Relaxed crystal structures

NaCuTe (F-43m), relaxed in r2SCAN:
{"group": "F-43m", "cell": {"a": 6.38}, "sites": [["Te", "4a", 0, 0, 0], ["Cu", "4c", 0.25, 0.25, 0.25], ["Na", "4b", 0.5, 0.5, 0.5]]}

LiCuTe (P4/nmm), relaxed in r2SCAN:
{"group": "P4/nmm", "origin": 2, "cell": {"a": 4.181, "c": 6.569}, "sites": [["Cu", "2a", 0.75, 0.25, 0], ["Te", "2c", 0.25, 0.25, 0.2527], ["Li", "2c", 0.25, 0.25, 0.6932]]}

K2Cu3GaTe4 (C222), relaxed in r2SCAN:
{"group": "C222", "cell": {"a": 5.994, "b": 14.955, "c": 5.999}, "sites": [["Ga", "2a", 0, 0, 0], ["Cu", "2b", 0, 0.5, 0], ["Cu", "2c", 0.5, 0, 0.5], ["Cu", "2d", 0, 0, 0.5], ["K", "4k", 0.25, 0.25, 0.7545], ["Te", "8l", 0.2497, 0.1079, 0.2504]]}

YCuTe2 (P3m1), relaxed in r2SCANh:
{"group": "P3m1", "cell": {"a": 4.352, "c": 6.906}, "sites": [["Y", "1a", 0, 0, 0], ["Te", "1b", "1/3", "2/3", 0.2747], ["Te", "1c", "2/3", "1/3", 0.756], ["Cu", "1c", "2/3", "1/3", 0.378]]}
